Relaxed crystal structures

W (P42/mnm), no spin, relaxed in r2SCAN:
{"group": "P4_2/mnm", "cell": {"a": 9.745, "c": 5.112}, "sites": [["W", "4f", 0.3997, 0.3997, 0], ["W", "8i", 0.1305, 0.4663, 0], ["W", "8j", 0.1868, 0.1868, 0.2512], ["W", "2a", 0, 0, 0], ["W", "8i", 0.0621, 0.7417, 0]]}
